Relaxed point defects in Cd2ZnTe2Se (Cmc21)

Each is one defect in a periodic cell, named by the atoms that it adds and removes. Nearby atoms may have rearranged, and its site needn't be the most stable one. Unless it was free, the lattice is the bulk crystal's, which may come from another functional.

B in place of one Cd atom (BCd15Se8Te16Zn8, charge -1), loosely relaxed in r2SCAN:
48
Lattice="0 -7.6351 7.1929 0 -7.6351 -7.1929 13.3717 0 0" pbc="T T T"
Zn 0.067 -4.96 -3.894
Cd 2.1 -8.958 -3.763
Zn 6.677 -8.737 -3.753
Cd 4.581 -5.174 -3.761
Cd 11.285 -8.973 -3.63
Cd 8.776 -5.15 -3.597
Te 11.304 -6.238 -2.873
Te 4.558 -10.061 -2.825
Te 8.782 -10.078 -2.85
Te 2.113 -6.267 -2.815
Se 0.037 -10.31 -2.651
Se 6.654 -6.514 -2.657
Zn 6.583 -14.129 -0.124
Zn 0.086 -10.452 -0.139
Zn 6.653 -6.478 -0.141
Zn 0.067 -2.731 -0.133
B 2.088 -13.911 0.012
Cd 4.62 -10.172 0.046
Cd 8.764 -10.097 0.001
Cd 2.101 -6.311 0.021
Cd 11.359 -6.34 0.004
Cd 4.485 -2.452 0.034
Cd 8.774 -2.455 0.01
Cd 11.274 -13.83 0.099
Te 4.35 -12.93 0.605
Te 2.044 -1.089 0.594
Se 0.312 -12.779 0.748
Te 11.327 -9.105 0.743
Te 8.814 -5.2 0.73
Te 11.291 -1.367 0.732
Te 8.698 -12.81 0.768
Te 2.117 -9.017 0.845
Te 4.565 -5.177 0.848
Se 6.686 -8.696 0.937
Se 6.646 -1.102 0.944
Se 0.049 -4.932 1.03
Zn 6.686 -8.71 3.423
Zn 0.01 -4.919 3.54
Cd 11.315 -8.988 3.583
Cd 8.781 -5.181 3.567
Cd 2.112 -8.934 3.707
Cd 4.495 -5.189 3.718
Te 4.619 -10.111 4.367
Te 8.789 -10.049 4.357
Te 11.269 -6.264 4.399
Se 0.017 -10.404 4.52
Se 6.667 -6.524 4.552
Te 2.043 -6.265 4.723

B in place of one Cd atom (BCd15Se8Te16Zn8, atomic moments summing to 0.5 μB), loosely relaxed in r2SCAN:
48
Lattice="0 -7.6351 7.1929 0 -7.6351 -7.1929 13.3717 0 0" pbc="T T T"
Zn 0.12 -4.995 -3.844
Cd 2.114 -8.924 -3.728
Zn 6.675 -8.729 -3.744
Cd 4.553 -5.19 -3.725
Cd 11.285 -8.961 -3.589
Cd 8.778 -5.153 -3.62
Te 11.322 -6.222 -2.877
Te 4.556 -10.057 -2.823
Te 8.776 -10.076 -2.847
Te 2.127 -6.276 -2.761
Se 0.06 -10.296 -2.651
Se 6.653 -6.506 -2.675
Zn 6.587 -14.172 -0.158
Zn 0.133 -10.442 -0.155
Zn 6.629 -6.53 -0.16
Zn 0.01 -2.664 -0.175
B 2.09 -13.911 -0.014
Cd 11.304 -13.902 0.02
Cd 4.52 -10.169 0.032
Cd 8.77 -10.109 0.001
Cd 11.387 -6.323 0.008
Cd 8.757 -2.502 -0.002
Cd 4.509 -2.405 0.022
Cd 2.104 -6.262 0.073
Te 4.246 -12.982 0.618
Te 2.042 -0.976 0.606
Se 0.391 -12.812 0.748
Te 8.718 -12.836 0.744
Te 11.347 -9.115 0.721
Te 8.805 -5.254 0.716
Te 11.264 -1.378 0.757
Te 2.089 -8.974 0.887
Se 6.639 -8.76 0.917
Te 4.573 -5.137 0.861
Se 0.058 -4.853 1.039
Se 6.659 -1.105 0.951
Zn 6.683 -8.728 3.406
Cd 11.305 -9.002 3.556
Cd 8.771 -5.165 3.553
Zn 0.004 -4.898 3.556
Cd 2.114 -8.95 3.745
Cd 4.535 -5.173 3.719
Te 8.783 -10.059 4.345
Te 4.62 -10.119 4.362
Te 11.274 -6.271 4.359
Se 0.013 -10.404 4.507
Se 6.675 -6.534 4.541
Te 2.064 -6.26 4.781

B in place of one Cd atom (BCd15Se8Te16Zn8, charge +1), relaxed in HSE06:
48
Lattice="0 -7.6351 7.1929 0 -7.6351 -7.1929 13.3717 0 0" pbc="T T T"
Zn 0.127 -4.994 -3.819
Cd 2.125 -8.904 -3.694
Zn 6.683 -8.717 -3.737
Cd 4.521 -5.2 -3.673
Cd 11.271 -8.96 -3.554
Cd 8.782 -5.152 -3.62
Te 11.321 -6.221 -2.872
Te 4.555 -10.06 -2.83
Te 8.776 -10.078 -2.833
Se 0.066 -10.285 -2.667
Se 6.65 -6.486 -2.681
Te 2.116 -6.278 -2.731
Zn 6.601 -14.224 -0.196
Zn 0.174 -10.421 -0.18
Zn 6.629 -6.543 -0.161
Zn 13.356 -2.63 -0.179
Cd 11.305 -13.989 -0.049
B 2.106 -13.914 -0.023
Cd 4.459 -10.139 -0.002
Cd 8.788 -10.117 -0.001
Cd 11.377 -6.316 -0.008
Cd 8.765 -2.527 -0.024
Cd 4.543 -2.394 -0.01
Cd 2.117 -6.243 0.085
Te 4.166 -13.005 0.643
Te 2.076 -0.894 0.627
Te 8.738 -12.853 0.738
Se 0.426 -12.834 0.743
Te 11.362 -9.109 0.72
Te 8.809 -5.265 0.724
Te 11.245 -1.391 0.8
Te 2.085 -8.941 0.913
Se 6.62 -8.802 0.905
Te 4.571 -5.11 0.868
Se 6.676 -1.127 0.95
Se 0.062 -4.838 1.025
Zn 6.677 -8.745 3.401
Cd 11.293 -9.006 3.549
Zn 0.001 -4.892 3.549
Cd 8.766 -5.148 3.553
Cd 4.539 -5.163 3.709
Cd 2.115 -8.956 3.758
Te 8.788 -10.069 4.339
Te 11.271 -6.273 4.336
Te 4.605 -10.127 4.357
Se 0.008 -10.388 4.517
Se 6.669 -6.529 4.519
Te 2.083 -6.264 4.819

B in place of one Cd atom (BCd15Se8Te16Zn8, atomic moments summing to 0.5 μB), relaxed in HSE06:
48
Lattice="0 -7.6351 7.1929 0 -7.6351 -7.1929 13.3717 0 0" pbc="T T T"
Zn 0.118 -4.997 -3.848
Cd 2.114 -8.921 -3.724
Zn 6.676 -8.726 -3.749
Cd 4.549 -5.18 -3.724
Cd 11.277 -8.962 -3.596
Cd 8.788 -5.146 -3.611
Te 11.322 -6.228 -2.862
Te 4.548 -10.057 -2.821
Te 8.783 -10.077 -2.843
Te 2.132 -6.275 -2.763
Se 0.052 -10.298 -2.671
Se 6.655 -6.491 -2.681
Zn 6.59 -14.173 -0.16
Zn 0.135 -10.426 -0.168
Zn 6.635 -6.519 -0.16
Zn 0.014 -2.661 -0.167
B 2.078 -13.914 -0.008
Cd 11.297 -13.915 0.018
Cd 4.52 -10.172 0.031
Cd 8.778 -10.108 -0.002
Cd 11.372 -6.327 0.008
Cd 8.765 -2.499 -0.003
Cd 4.508 -2.409 0.016
Cd 2.111 -6.272 0.065
Te 4.236 -12.996 0.612
Te 2.06 -0.964 0.609
Se 0.377 -12.81 0.735
Te 8.73 -12.834 0.75
Te 11.344 -9.104 0.731
Te 8.812 -5.24 0.724
Te 11.256 -1.377 0.767
Te 2.103 -8.969 0.889
Se 6.642 -8.763 0.915
Te 4.562 -5.135 0.864
Se 6.66 -1.119 0.943
Se 0.055 -4.875 1.018
Zn 6.681 -8.739 3.411
Zn 0.007 -4.914 3.544
Cd 11.302 -8.999 3.562
Cd 8.777 -5.16 3.554
Cd 2.117 -8.953 3.74
Cd 4.53 -5.168 3.718
Te 4.605 -10.12 4.371
Te 8.795 -10.061 4.353
Te 11.268 -6.275 4.366
Se 0.015 -10.402 4.51
Se 6.673 -6.526 4.528
Te 2.07 -6.265 4.808

B in place of one Cd atom (BCd15Se8Te16Zn8, charge -1), loosely relaxed in HSE06:
48
Lattice="0 -7.6351 7.1929 0 -7.6351 -7.1929 13.3717 0 0" pbc="T T T"
Zn 0.081 -4.969 -3.888
Zn 6.667 -8.736 -3.759
Cd 4.567 -5.165 -3.75
Cd 2.103 -8.952 -3.748
Cd 11.282 -8.972 -3.627
Cd 8.784 -5.146 -3.591
Te 11.311 -6.239 -2.859
Te 4.549 -10.064 -2.819
Te 8.781 -10.074 -2.837
Te 2.122 -6.278 -2.819
Se 0.035 -10.321 -2.68
Se 6.655 -6.497 -2.675
Zn 0.09 -10.436 -0.16
Zn 6.654 -6.479 -0.15
Zn 6.595 -14.134 -0.13
Zn 0.06 -2.729 -0.148
B 2.079 -13.912 0.036
Cd 4.603 -10.161 0.041
Cd 8.781 -10.091 0.007
Cd 2.108 -6.319 0.014
Cd 11.345 -6.342 0.008
Cd 8.782 -2.452 0.014
Cd 4.486 -2.447 0.033
Cd 11.277 -13.854 0.087
Te 4.347 -12.932 0.613
Te 2.042 -1.082 0.609
Se 0.291 -12.766 0.748
Te 8.816 -5.195 0.732
Te 11.292 -1.365 0.743
Te 8.722 -12.808 0.771
Te 11.333 -9.09 0.756
Te 2.119 -9.013 0.843
Se 6.683 -8.71 0.935
Te 4.557 -5.173 0.851
Se 6.65 -1.115 0.936
Se 0.042 -4.944 0.998
Zn 6.681 -8.723 3.431
Zn 0.024 -4.946 3.521
Cd 11.313 -8.984 3.589
Cd 8.784 -5.171 3.569
Cd 2.11 -8.934 3.694
Cd 4.492 -5.18 3.717
Te 4.602 -10.109 4.373
Te 8.794 -10.057 4.368
Te 11.267 -6.267 4.405
Se 0.019 -10.401 4.503
Se 6.668 -6.512 4.538
Te 2.049 -6.273 4.758
